Relaxed point defects in LiAl5Sb4Te2 (C2)

Each is one defect in a periodic cell, named by the atoms that it adds and removes. Nearby atoms may have rearranged, and its site needn't be the most stable one. Unless it was free, the lattice is the bulk crystal's, which may come from another functional.

Sb in place of one Li atom (Al20Li3Sb17Te8, charge -4), loosely relaxed in r2SCAN+rVV10:
48
Lattice="2.7548 6.1627 -8.2706 2.7548 -6.1627 -8.2706 -13.7557 0 0.0052" pbc="T T T"
Al -4.59 -0.263 -15.555
Te -8.955 -1.519 -14.396
Te -2.222 1.387 -14.42
Al -0.092 -0.142 -13.875
Sb -4.789 -1.561 -13.189
Sb 1.876 1.479 -13.222
Al 4.101 0.122 -12.413
Al -2.75 -3.018 -12.327
Sb -0.667 -1.524 -11.642
Sb -7.574 1.646 -11.585
Al -5.554 -0.008 -11.199
Al 0.988 2.815 -11.052
Te 3.447 3.604 -11.09
Al 1.303 -3.177 -10.91
Te 3.422 -1.506 -10.399
Te -3.455 1.504 -10.438
Te -3.322 -4.568 -10.275
Al -8.097 -2.861 -9.747
Al -1.403 -0.016 -9.523
Al -8.207 3.843 -9.298
Sb -6.054 -1.386 -9.015
Sb -5.716 4.695 -8.971
Sb 0.643 1.474 -8.837
Sb 0.841 -4.599 -8.733
Li -10.915 0.03 -8.258
Li -4.263 -3.176 -8.167
Li -4.039 2.833 -8.216
Sb -8.932 1.764 -7.715
Sb -8.799 -4.219 -7.612
Sb -2.101 4.489 -7.602
Sb -2.264 -1.533 -7.524
Al -7.002 0.104 -7.019
Al -0.101 -2.93 -6.896
Al -0.041 3.071 -6.794
Te 2.005 -1.373 -6.107
Te -4.828 1.495 -6.062
Al -9.793 -3.043 -5.455
Al -9.609 3.055 -5.534
Al -2.69 -0.023 -5.413
Sb -7.633 -1.505 -4.925
Sb -0.638 1.5 -4.688
Al -5.547 -3.05 -4.21
Sb -3.556 -1.485 -3.354
Al -12.442 0.029 -3.423
Sb -10.225 1.589 -3.441
Al -8.159 0.043 -2.791
Al -4 0.052 -1.164
Sb -12.755 -0.228 -0.761

Sb in place of one Li atom (Al20Li3Sb17Te8, charge +3, atomic moments summing to 0.6 μB), relaxed in r2SCAN+rVV10:
48
Lattice="2.7548 6.1627 -8.2706 2.7548 -6.1627 -8.2706 -13.7557 0 0.0052" pbc="T T T"
Al -4.134 -0.038 -15.172
Te -2.072 1.503 -14.413
Te -9 -1.666 -14.231
Al 0.021 -0.058 -13.785
Sb -4.794 -1.531 -13.074
Sb 2.032 1.555 -13.106
Al -2.774 3.073 -12.387
Al -9.651 0.106 -12.307
Sb -0.681 -1.53 -11.686
Sb -7.53 1.536 -11.624
Al 1.406 -3.073 -11.161
Al -5.501 -0.074 -10.972
Al 1.244 3.005 -11.022
Te 3.432 -1.557 -10.36
Te -3.426 1.501 -10.355
Al -8.139 -2.956 -9.716
Al -1.281 0.051 -9.591
Al -8.088 3.111 -9.518
Sb 0.586 -4.415 -9
Sb -6.095 -1.543 -8.879
Sb 0.782 1.55 -8.917
Sb -6.086 4.671 -8.921
Sb -10.999 -6.119 -8.265
Li -4.125 -3.206 -8.264
Li -11 -0.06 -8.263
Li -4.123 3.004 -8.265
Sb -2.152 -1.541 -7.665
Sb -9.025 1.553 -7.626
Sb -2.158 4.673 -7.622
Sb -8.827 -4.413 -7.542
Al -6.966 0.049 -6.954
Al -0.159 3.108 -7.028
Al -0.11 -2.958 -6.83
Te -11.679 -1.565 -6.178
Te -4.824 1.495 -6.18
Al -2.743 -0.075 -5.57
Al -9.489 3.004 -5.519
Al -9.648 -3.074 -5.377
Sb -7.567 -1.526 -4.853
Sb -0.716 1.537 -4.918
Al 1.405 0.105 -4.234
Al -5.474 3.073 -4.152
Sb -3.454 -1.531 -3.469
Sb -10.278 1.555 -3.437
Al -8.264 -0.054 -2.754
Te 0.751 -1.662 -2.311
Te -6.176 1.512 -2.12
Al -4.112 -0.034 -1.372

Sb in place of one Li atom (Al20Li3Sb17Te8, charge +1, atomic moments summing to 0.4 μB), loosely relaxed in r2SCAN+rVV10:
48
Lattice="2.7548 6.1627 -8.2706 2.7548 -6.1627 -8.2706 -13.7557 0 0.0052" pbc="T T T"
Al -4.218 -0.011 -15.206
Te -2.107 1.51 -14.452
Al -0.003 -0.057 -13.862
Sb 2.032 1.493 -13.159
Sb -4.83 -1.564 -13.11
Al -2.736 -3.071 -12.413
Al 4.123 0.004 -12.408
Sb -0.7 -1.482 -11.737
Sb -7.532 1.499 -11.696
Al 1.373 -3.024 -11.144
Al 1.296 2.931 -11.057
Al -5.491 -0.058 -11.039
Te 3.534 4.305 -10.644
Te -3.425 1.504 -10.385
Te 3.431 -1.53 -10.347
Al -8.116 -2.922 -9.709
Al -1.292 0.036 -9.589
Al -8.106 3.05 -9.582
Sb 0.549 -4.286 -8.988
Sb -6.069 -1.486 -8.931
Sb 0.75 1.541 -8.917
Sb -6.113 4.625 -8.895
Sb -10.968 -5.859 -8.346
Li -4.126 -3.151 -8.266
Li 2.756 -0.026 -8.275
Li -4.128 2.979 -8.268
Sb -2.177 -1.488 -7.609
Sb -8.998 1.541 -7.614
Sb -2.135 4.617 -7.646
Sb -8.797 -4.277 -7.528
Al -6.954 0.035 -6.95
Al -0.132 3.058 -6.949
Al -0.131 -2.92 -6.816
Te -11.678 -1.525 -6.195
Te -4.821 1.498 -6.152
Te -11.767 4.352 -5.942
Al -2.749 -0.056 -5.502
Al -9.559 2.94 -5.48
Al -9.629 -3.017 -5.376
Sb -7.547 -1.482 -4.801
Sb -0.715 1.508 -4.835
Al -5.511 -3.071 -4.126
Al -12.371 0.009 -4.128
Sb -3.419 -1.559 -3.431
Sb -10.283 1.499 -3.375
Al -8.243 -0.049 -2.679
Te -6.14 1.518 -2.083
Al -4.032 -0.012 -1.33

Sb in place of one Li atom (Al20Li3Sb17Te8, charge -1, atomic moments summing to 0.4 μB), relaxed in r2SCAN+rVV10:
48
Lattice="2.7548 6.1627 -8.2706 2.7548 -6.1627 -8.2706 -13.7557 0 0.0052" pbc="T T T"
Sb -8.056 -0.011 -15.534
Al -4.204 0.067 -15.203
Te -2.039 1.508 -14.42
Al 0.081 -0.076 -13.818
Al -9.267 0.359 -13.192
Sb 2.09 1.554 -13.202
Sb -4.885 -1.503 -13.134
Sb -0.667 -1.577 -11.749
Sb -7.527 1.645 -11.643
Al 1.404 3.001 -11.083
Al 1.444 -3.085 -11.043
Al -5.563 -0.022 -11.023
Te 3.378 -1.412 -10.389
Te -3.44 1.49 -10.401
Al -8.278 -2.862 -9.792
Al -1.278 0.017 -9.672
Al -8.247 3.221 -9.596
Sb 0.848 -4.581 -8.954
Sb -6.14 -1.526 -8.96
Sb 0.776 1.512 -9.007
Sb -6.148 4.646 -8.875
Li -4.139 -3.142 -8.282
Li -4.16 2.988 -8.284
Li -11.011 -0.092 -8.214
Sb -2.143 -1.498 -7.682
Sb -9.032 1.584 -7.671
Sb -2.175 4.643 -7.684
Sb -8.763 -4.25 -7.575
Al -0.241 2.967 -7.068
Al -0.115 -3.031 -7.018
Al -6.98 0.067 -7.003
Te 2.05 -1.601 -6.171
Te -4.826 1.48 -6.171
Al -9.61 3.007 -5.568
Al -2.775 -0.144 -5.515
Te 1.659 3.875 -5.466
Al -9.55 -3 -5.403
Sb -0.798 1.47 -4.872
Sb -7.527 -1.414 -4.807
Al 1.373 0.026 -4.185
Al -5.532 3.104 -4.165
Al -5.53 -3.07 -4.137
Sb -3.437 -1.607 -3.42
Sb -10.261 1.52 -3.411
Al -8.248 -0.025 -2.653
Te 0.642 -1.512 -2.17
Te -6.102 1.513 -2.092
Al -3.953 0.011 -1.329

Li in place of one Te atom (Al20Li5Sb16Te7, charge +1), relaxed in r2SCAN+rVV10:
48
Lattice="2.7548 6.1627 -8.2706 2.7548 -6.1627 -8.2706 -13.7557 0 0.0052" pbc="T T T"
Al -4.384 0.187 -15.117
Te -2.085 1.486 -14.406
Al 0.027 -0.094 -13.821
Sb -4.826 -1.509 -13.054
Sb 2.079 1.493 -13.122
Al -9.533 -0.003 -12.471
Al -2.787 3.06 -12.389
Sb -0.606 -1.636 -11.747
Sb -7.574 1.639 -11.652
Al 1.446 -3.242 -11.097
Al 1.418 3.062 -11.07
Al -5.57 -0.017 -10.994
Te -10.256 -1.642 -10.484
Te -3.336 -4.645 -10.302
Te -3.434 1.497 -10.334
Al -1.274 0.01 -9.731
Al -8.183 -3.087 -9.469
Al -8.183 3.068 -9.447
Sb 0.88 -4.739 -9.003
Sb 0.717 1.592 -8.984
Sb -6.14 -1.503 -8.902
Li -10.752 0.264 -8.781
Sb -6.239 4.756 -8.781
Li -10.787 6.09 -8.252
Li -4.121 -3.126 -8.228
Li -4.218 3.071 -8.245
Sb -2.059 -1.46 -7.637
Sb -2.109 4.582 -7.62
Sb -8.948 1.53 -7.419
Sb -9.193 -4.303 -7.341
Al -0.421 -3.422 -7.183
Li 0.472 -0.339 -6.959
Al -0.055 3.078 -6.896
Al -6.914 -0.03 -6.844
Te -11.631 4.544 -6.208
Te -4.758 1.472 -6.136
Al -2.625 -0.035 -5.458
Al -9.584 3.01 -5.365
Al -9.964 -2.63 -5.308
Sb -0.405 1.336 -4.834
Sb -7.593 -1.496 -4.705
Al -11.797 -0.514 -4.336
Al -5.505 3.069 -4.13
Sb -3.423 -1.591 -3.461
Sb -10.289 1.503 -3.304
Al -8.223 0 -2.608
Te -12.987 -1.602 -2.143
Al -3.997 -0.054 -1.339

Li in place of one Te atom (Al20Li5Sb16Te7, charge +3), relaxed in r2SCAN+rVV10:
48
Lattice="2.7548 6.1627 -8.2706 2.7548 -6.1627 -8.2706 -13.7557 0 0.0052" pbc="T T T"
Al -4.168 0.015 -15.221
Te -2.039 1.49 -14.425
Al 0.028 -0.092 -13.784
Sb -4.788 -1.536 -13.119
Sb 2.072 1.489 -13.093
Al -9.565 -0.018 -12.459
Al -2.709 3.07 -12.408
Sb -0.708 -1.532 -11.685
Sb -7.541 1.529 -11.665
Al -5.507 -0.091 -11.021
Al 1.37 3.006 -11.043
Al 1.318 -3.035 -10.942
Te -10.217 4.486 -10.465
Te -10.22 -1.622 -10.433
Te -3.459 1.532 -10.387
Al -1.336 0.091 -9.68
Al -8.03 -2.995 -9.53
Al -8.053 3.086 -9.524
Sb 0.838 -4.668 -8.952
Sb -5.987 -1.501 -8.869
Sb 0.746 1.565 -8.915
Sb -6.029 4.598 -8.861
Li -10.881 -0.004 -8.49
Li -4.067 -3.235 -8.266
Li -10.944 5.969 -8.317
Li -4.062 2.952 -8.227
Sb -8.999 -4.644 -7.702
Sb -2.145 -1.448 -7.624
Sb -8.973 1.529 -7.587
Sb -2.134 4.645 -7.622
Al -0.463 -3.368 -7.124
Al -6.902 0.046 -6.953
Al -0.058 3.198 -6.957
Li 0.076 -0.076 -6.83
Te -11.638 4.555 -6.183
Te -4.781 1.494 -6.127
Al -9.538 3.03 -5.528
Al -9.155 -3.436 -5.437
Al -2.761 -0.085 -5.425
Sb -7.501 -1.503 -4.842
Sb -0.774 1.638 -4.814
Al -5.508 3.069 -4.119
Al -12.494 0.449 -3.597
Sb -3.411 -1.588 -3.373
Sb -10.169 1.601 -3.371
Al -8.255 -0.129 -2.694
Te -6.161 1.465 -2.112
Al -4.036 0.014 -1.32

Li in place of one Te atom (Al20Li5Sb16Te7, charge -1), loosely relaxed in r2SCAN+rVV10:
48
Lattice="2.7548 6.1627 -8.2706 2.7548 -6.1627 -8.2706 -13.7557 0 0.0052" pbc="T T T"
Al -4.367 0.145 -15.12
Te -2.103 1.483 -14.385
Al 0.032 -0.095 -13.78
Sb 2.082 1.495 -13.122
Sb -4.838 -1.545 -13.048
Al 4.092 -0.108 -12.36
Al -2.908 3.08 -12.381
Sb -0.625 -1.624 -11.684
Sb -7.697 1.626 -11.698
Al 1.394 -3.299 -11.023
Al -5.62 -0.006 -11
Al 1.268 3.004 -11.043
Te 3.442 4.492 -10.4
Te -3.434 1.432 -10.305
Te 3.384 -1.608 -10.227
Li -10.396 1.265 -9.889
Al -1.267 -0.103 -9.538
Al -8.204 -3.073 -9.382
Al -8.206 3.068 -9.429
Sb 0.79 -4.769 -8.943
Sb -6.154 -1.476 -8.864
Sb 0.744 1.513 -8.899
Sb -6.227 4.703 -8.794
Li -10.866 6.06 -8.278
Li -4.025 -3.044 -8.174
Li -4.243 2.99 -8.202
Li 2.353 -0.458 -7.56
Sb -2.144 4.55 -7.584
Sb -1.744 -1.716 -7.476
Sb -9.079 1.451 -7.421
Sb -9.186 -4.408 -7.331
Al -0.091 3.027 -6.865
Al 0.583 -3.138 -6.822
Al -7.002 -0.084 -6.766
Te -4.803 1.392 -6.086
Te -11.695 4.541 -6.131
Al -10.675 -2.712 -5.561
Al -2.569 -0.134 -5.512
Al -9.631 2.991 -5.345
Sb -7.88 -1.659 -4.767
Sb -0.457 1.352 -4.79
Al -11.917 -0.371 -4.332
Al -5.497 3.037 -4.083
Sb -3.513 -1.574 -3.448
Sb -10.344 1.563 -3.23
Al -8.306 -0.05 -2.683
Te -6.183 1.48 -2.013
Al -4.049 -0.044 -1.292

Li in place of one Te atom (Al20Li5Sb16Te7, charge -3), relaxed in r2SCAN+rVV10:
48
Lattice="2.7548 6.1627 -8.2706 2.7548 -6.1627 -8.2706 -13.7557 0 0.0052" pbc="T T T"
Al -4.284 0.016 -15.179
Te -2.085 1.438 -14.354
Al 0.056 -0.086 -13.716
Sb -4.867 -1.574 -13.054
Sb 2.072 1.546 -13.085
Al 4.123 -0.07 -12.403
Al -2.788 -3.095 -12.292
Al -2.769 3.107 -12.346
Sb -7.603 1.601 -11.761
Sb -0.715 -1.54 -11.609
Al -5.61 -0.028 -10.997
Al 1.267 -3.217 -10.94
Al 1.297 2.946 -10.922
Te 3.489 4.451 -10.512
Te 3.422 -1.614 -10.282
Te -3.456 1.477 -10.311
Li -10.447 1.138 -9.796
Al -8.125 -3.154 -9.531
Al -8.179 3.047 -9.514
Al -1.358 -0.056 -9.447
Sb -6.152 -1.496 -8.886
Sb -6.146 4.627 -8.883
Sb 0.729 1.45 -8.756
Sb 0.706 -4.489 -8.706
Li -4.15 -3.136 -8.194
Li -4.16 2.987 -8.171
Sb -2.114 4.603 -7.553
Sb -9.043 -4.54 -7.451
Sb -2.09 -1.618 -7.456
Li -11.185 -0.612 -7.46
Sb -9.029 1.476 -7.465
Al -6.975 -0.073 -6.805
Al -0.13 3.032 -6.758
Al 0.359 -2.655 -6.618
Te -11.679 4.551 -6.18
Te -4.851 1.456 -6.036
Al -10.179 -2.75 -5.67
Al -2.624 -0.011 -5.44
Al -9.66 2.939 -5.341
Al 1.612 -0.801 -4.892
Sb -7.701 -1.677 -4.781
Sb -0.56 1.454 -4.651
Sb -10.514 1.395 -3.378
Sb -3.417 -1.541 -3.347
Al -8.374 -0.048 -2.763
Te -6.21 1.436 -2.021
Al -3.975 0.058 -1.21
Li 0.044 -0.038 -0.153

Li in place of one Te atom (Al20Li5Sb16Te7, charge -2, atomic moments summing to 0.3 μB), loosely relaxed in r2SCAN+rVV10:
48
Lattice="2.7548 6.1627 -8.2706 2.7548 -6.1627 -8.2706 -13.7557 0 0.0052" pbc="T T T"
Al -4.353 0.092 -15.112
Te -2.111 1.457 -14.303
Al 0.027 -0.108 -13.726
Sb 2.035 1.53 -13.1
Sb -4.897 -1.583 -13.044
Al 4.148 -0.033 -12.463
Al -2.798 -3.082 -12.311
Al -2.732 3.106 -12.277
Sb -7.551 1.543 -11.663
Sb -0.711 -1.56 -11.619
Al 1.298 -3.234 -11.003
Al -5.574 -0.089 -10.945
Al 1.283 2.948 -10.941
Te 3.429 -1.596 -10.361
Te -3.46 1.479 -10.276
Li -10.431 1.215 -9.858
Al -8.162 -3.162 -9.573
Al -1.351 -0.055 -9.468
Al -8.168 3.049 -9.473
Sb -6.172 -1.55 -8.861
Sb 0.738 1.447 -8.779
Sb -6.2 4.7 -8.811
Sb 0.759 -4.431 -8.702
Li -4.197 -3.187 -8.164
Li -4.187 3.05 -8.174
Li -11.168 -0.68 -7.673
Sb -2.102 4.609 -7.564
Sb -2.215 -1.573 -7.485
Sb -9.051 1.454 -7.462
Sb -9.122 -4.445 -7.421
Al -6.962 -0.057 -6.817
Al -0.126 3.019 -6.769
Al 0.109 -2.66 -6.651
Te -11.672 4.552 -6.212
Te -4.855 1.485 -6.057
Al -9.913 -2.769 -5.4
Al -2.65 0.016 -5.436
Al -9.683 2.919 -5.335
Al -12.056 -1.14 -5.01
Sb -7.586 -1.579 -4.692
Sb -0.517 1.384 -4.691
Sb -10.546 1.332 -3.406
Sb -3.404 -1.494 -3.315
Al -8.368 0.009 -2.686
Te 0.771 -1.739 -2.342
Te -6.191 1.483 -2.002
Al -3.965 0.109 -1.169
Li -13.685 -0.031 -0.19

Li in place of one Sb atom (Al20Li5Sb15Te8, charge +2), relaxed in r2SCAN+rVV10:
48
Lattice="2.7548 6.1627 -8.2706 2.7548 -6.1627 -8.2706 -13.7557 0 0.0052" pbc="T T T"
Al -4.567 0.535 -14.888
Te -8.817 -1.436 -14.479
Te -2.095 1.578 -14.301
Al 0.058 -0.024 -13.798
Sb 2.106 1.6 -13.196
Sb -4.799 -1.432 -13.017
Al -2.678 -2.982 -12.431
Al -9.533 0.165 -12.428
Al -2.664 3.16 -12.251
Sb -0.596 -1.481 -11.669
Sb -7.42 1.586 -11.585
Al 1.424 -3.136 -11.073
Al 1.433 3.043 -11.097
Al -5.484 -0.083 -10.831
Te 3.47 -1.467 -10.429
Te -3.421 1.577 -10.225
Al -7.971 -2.662 -10.094
Al -1.223 0.132 -9.563
Al -8.083 3.228 -9.514
Sb 0.949 -4.573 -8.918
Sb 0.866 1.649 -8.928
Li 1.034 4.905 -8.885
Sb -6.064 -1.588 -8.703
Sb -6.38 5.073 -8.632
Li -3.99 -3.202 -8.172
Li -10.96 -0.064 -8.179
Li -4.29 3.289 -8.235
Li -10.287 -5.829 -8.147
Sb -2.058 4.73 -7.666
Sb -2.003 -1.499 -7.635
Sb -8.954 1.594 -7.626
Al 0.085 -2.977 -6.971
Al -0.051 3.146 -6.922
Al -6.948 0.088 -6.812
Te -11.377 -1.804 -6.154
Te -4.761 1.556 -6.168
Al -9.125 -3.555 -5.562
Al -2.65 -0.025 -5.556
Al -9.494 3.115 -5.572
Sb -0.583 1.528 -4.878
Sb -7.528 -1.548 -4.73
Al -12.254 -0.071 -4.264
Sb -10.246 1.554 -3.528
Sb -3.33 -1.439 -3.39
Al -8.29 -0.03 -2.636
Te -12.986 -1.509 -2.122
Te -6.163 1.58 -2.136
Al -4.014 0.208 -1.346

Li in place of one Sb atom (Al20Li5Sb15Te8, charge +4), relaxed in r2SCAN+rVV10:
48
Lattice="2.7548 6.1627 -8.2706 2.7548 -6.1627 -8.2706 -13.7557 0 0.0052" pbc="T T T"
Al -3.656 -0.306 -14.996
Te -8.843 -1.468 -14.475
Te -1.93 1.551 -14.356
Al 0.186 -0.064 -13.77
Sb 2.119 1.625 -13.144
Sb -4.778 -1.543 -12.985
Al -9.597 0.111 -12.464
Al -2.625 -3.035 -12.367
Al -2.669 3.112 -12.301
Sb -0.605 -1.456 -11.654
Sb -7.491 1.51 -11.596
Al 1.376 3.027 -11.056
Al 1.358 -3.112 -11.012
Al -5.369 0.027 -10.923
Te 3.457 -1.486 -10.443
Te -3.356 -4.556 -10.324
Te -3.358 1.607 -10.263
Al -7.953 -2.589 -10.127
Al -1.202 0.125 -9.555
Al -8.185 3.136 -9.533
Sb -6.184 4.77 -9.017
Sb 0.93 -4.572 -8.876
Sb 0.869 1.626 -8.893
Sb -6.016 -1.474 -8.831
Li 0.976 4.864 -8.845
Li -10.928 -0.046 -8.271
Li -10.461 -5.929 -8.179
Li -4.058 -3.14 -8.21
Li -4.132 3.168 -8.211
Sb -2.079 -1.475 -7.651
Sb -2.023 4.706 -7.653
Sb -8.997 1.59 -7.593
Al -0.068 -3.013 -6.975
Al -6.901 0.182 -6.95
Al -0.057 3.106 -6.897
Te -11.696 -1.495 -6.149
Te -4.745 1.563 -6.141
Al -2.662 -0.043 -5.544
Al -9.55 3.092 -5.548
Al -9.724 -2.712 -4.957
Sb -7.433 -1.469 -4.869
Sb -0.698 1.597 -4.825
Al 1.354 0.101 -4.123
Sb -10.25 1.559 -3.464
Sb -3.37 -1.459 -3.405
Al -8.14 0.068 -2.775
Te -13.029 -1.514 -2.085
Al -4.002 0.173 -1.332

Li in place of one Sb atom (Al20Li5Sb15Te8, charge -2), loosely relaxed in r2SCAN+rVV10:
48
Lattice="2.7548 6.1627 -8.2706 2.7548 -6.1627 -8.2706 -13.7557 0 0.0052" pbc="T T T"
Al -4.273 0.108 -15.236
Te -1.993 1.383 -14.483
Al 0.069 -0.136 -13.782
Sb -4.893 -1.55 -13.163
Sb 2.05 1.508 -13.102
Al -9.556 0.05 -12.336
Sb -7.541 1.716 -11.856
Sb -0.734 -1.591 -11.691
Al -5.686 -0.009 -11.103
Al 1.313 -3.15 -10.994
Al 1.305 3.01 -11.018
Te 3.453 -1.639 -10.374
Te -3.482 1.446 -10.431
Te 3.343 4.624 -10.305
Al -1.38 -0.003 -9.592
Al -8.275 2.981 -9.615
Al -8.138 -3.145 -9.516
Sb -6.113 -1.534 -9.052
Sb 0.689 1.513 -8.951
Sb -6.329 4.654 -8.955
Sb 0.707 -4.62 -8.895
Li -4.174 -3.257 -8.393
Li -4.253 3.044 -8.372
Li 2.608 -0.191 -8.207
Li -10.788 -5.933 -8.07
Sb -2.164 4.593 -7.65
Sb -2.218 -1.582 -7.633
Sb -9.136 1.477 -7.634
Sb -8.828 -4.074 -7.074
Al -7.206 -0.234 -7.007
Al -0.101 3.099 -6.98
Al -0.1 -3 -6.911
Te -4.953 1.452 -6.239
Te 2.04 4.59 -6.164
Te 2.002 -1.665 -6.061
Al -2.8 -0.066 -5.564
Al -9.657 2.943 -5.516
Al -7.862 -2.096 -5.27
Sb -0.806 1.559 -4.865
Li -5.977 -0.381 -4.445
Al -5.686 -3.176 -4.285
Al 1.229 -0.039 -4.198
Al -5.591 3.047 -4.156
Sb -3.52 -1.61 -3.471
Sb -10.422 1.449 -3.419
Al -8.726 -0.643 -3.168
Te -6.369 1.276 -2.287
Al -4.1 0.018 -1.362

Li in place of one Sb atom (Al20Li5Sb15Te8, charge -4), loosely relaxed in r2SCAN+rVV10:
48
Lattice="2.7548 6.1627 -8.2706 2.7548 -6.1627 -8.2706 -13.7557 0 0.0052" pbc="T T T"
Al -4.144 -0.003 -15.279
Te -8.945 -1.529 -14.39
Te -2.032 1.43 -14.406
Al 0.045 -0.058 -13.819
Sb -4.808 -1.51 -13.075
Sb 2.035 1.588 -13.08
Al -2.728 -3.082 -12.348
Al -9.579 0.104 -12.339
Sb -0.679 -1.472 -11.655
Sb -7.469 1.637 -11.744
Al 1.34 -3.081 -10.982
Al 1.225 3.139 -11.021
Al -5.511 -0.018 -10.938
Te -3.438 1.569 -10.446
Te -10.268 -1.582 -10.348
Te -10.305 4.561 -10.332
Al -1.4 0.119 -9.56
Al -8.068 -3.11 -9.542
Al -8.072 3.012 -9.496
Sb -6.117 4.717 -9.09
Sb 0.76 -4.545 -8.867
Sb 0.746 1.577 -8.937
Sb -6.239 -1.365 -8.802
Li -4.17 -3.104 -8.273
Li -4.195 3.004 -8.28
Li -10.905 -6.121 -8.227
Li -11.004 -0.045 -8.188
Sb -2.109 4.652 -7.649
Sb -2.155 -1.459 -7.549
Sb -8.935 1.488 -7.48
Sb -8.953 -4.456 -7.391
Al -0.069 -2.951 -6.892
Al -0.072 3.136 -6.945
Li -6.753 -3.004 -6.785
Te -11.65 -1.613 -6.07
Al -7.288 -0.344 -6.128
Te -4.889 1.507 -6.117
Al -9.596 3.026 -5.478
Al -2.778 0.02 -5.435
Al -8.953 -2.588 -5.161
Sb -0.696 1.589 -4.81
Al -6.464 -2.119 -4.24
Al -12.37 0.015 -4.119
Sb -3.625 -1.517 -3.443
Al -8.216 -0.443 -3.351
Sb -10.249 1.484 -3.405
Te -6.241 1.519 -2.092
Al -4.059 0.12 -1.361

Li in place of one Sb atom (Al20Li5Sb15Te8, charge +1, atomic moments summing to 0.3 μB), relaxed in r2SCAN+rVV10:
48
Lattice="2.7548 6.1627 -8.2706 2.7548 -6.1627 -8.2706 -13.7557 0 0.0052" pbc="T T T"
Al -4.535 0.52 -14.907
Te -8.785 -1.409 -14.503
Te -2.069 1.594 -14.328
Al 0.068 -0.004 -13.796
Sb 2.129 1.596 -13.183
Sb -4.796 -1.441 -13.03
Al -2.686 -2.987 -12.431
Al -9.519 0.123 -12.404
Al -2.663 3.161 -12.267
Sb -0.604 -1.474 -11.68
Sb -7.422 1.598 -11.618
Al 1.449 -3.076 -11.068
Al 1.448 3.062 -11.095
Al -5.55 -0.128 -10.843
Te -10.255 -1.485 -10.415
Te -3.443 1.552 -10.264
Al -8.241 -3.082 -9.569
Al -1.228 0.148 -9.575
Al -8.084 3.216 -9.519
Sb 0.919 -4.542 -8.939
Sb 0.861 1.667 -8.931
Li 1.082 4.96 -8.878
Sb -6.145 -1.639 -8.757
Sb -6.359 5.062 -8.658
Li -4.256 3.28 -8.257
Li -10.243 -5.637 -8.231
Li -4.009 -3.145 -8.205
Li -10.964 -0.06 -8.21
Sb -2.043 4.735 -7.656
Sb -1.992 -1.48 -7.632
Sb -8.941 1.584 -7.617
Al 0.091 -2.964 -6.959
Al -6.918 0.051 -6.862
Al -0.022 3.167 -6.911
Te -11.375 -1.792 -6.166
Te -4.757 1.561 -6.18
Al -9.058 -3.597 -5.615
Al -2.637 0.001 -5.558
Al -9.5 3.099 -5.551
Sb -0.57 1.545 -4.863
Sb -7.522 -1.547 -4.756
Al -12.202 -0.044 -4.267
Sb -10.275 1.625 -3.471
Sb -3.326 -1.433 -3.399
Al -8.345 -0.023 -2.687
Te -12.974 -1.488 -2.125
Te -6.182 1.563 -2.149
Al -4.021 0.21 -1.351

Li in place of one Sb atom (Al20Li5Sb15Te8, charge +3, atomic moments summing to 0.3 μB), relaxed in r2SCAN+rVV10:
48
Lattice="2.7548 6.1627 -8.2706 2.7548 -6.1627 -8.2706 -13.7557 0 0.0052" pbc="T T T"
Al -3.98 -0.007 -14.981
Te -8.841 -1.46 -14.461
Te -1.971 1.58 -14.335
Al 0.141 -0.047 -13.769
Sb 2.117 1.621 -13.152
Sb -4.801 -1.519 -12.98
Al -2.64 -3.013 -12.402
Al -9.575 0.123 -12.426
Al -2.674 3.15 -12.289
Sb -0.601 -1.469 -11.652
Sb -7.476 1.555 -11.609
Al 1.413 3.051 -11.058
Al 1.389 -3.122 -11.03
Al -5.445 -0.01 -10.889
Te -3.379 -4.576 -10.376
Te 3.455 -1.477 -10.406
Te -3.394 1.593 -10.266
Al -7.97 -2.631 -10.088
Al -1.221 0.131 -9.556
Al -8.152 3.171 -9.549
Sb 0.932 -4.563 -8.883
Sb 0.857 1.642 -8.908
Sb -6.231 4.864 -8.897
Sb -6.031 -1.522 -8.782
Li 1.011 4.914 -8.825
Li -4.021 -3.166 -8.217
Li -10.962 -0.036 -8.217
Li -4.154 3.198 -8.217
Li -10.371 -5.795 -8.033
Sb -2.031 4.727 -7.65
Sb -2.056 -1.481 -7.639
Sb -8.969 1.587 -7.62
Al -0.008 -2.985 -6.964
Al -6.915 0.131 -6.891
Al -0.059 3.119 -6.902
Te -4.75 1.562 -6.16
Te -11.58 -1.608 -6.14
Al -9.539 3.086 -5.568
Al -2.663 -0.033 -5.541
Al -9.498 -3.154 -5.416
Sb -7.491 -1.517 -4.833
Sb -0.65 1.563 -4.838
Al -12.343 0.024 -4.16
Sb -10.256 1.56 -3.489
Sb -3.351 -1.451 -3.392
Al -8.205 0.019 -2.761
Te -13.015 -1.482 -2.058
Al -4.002 0.191 -1.336
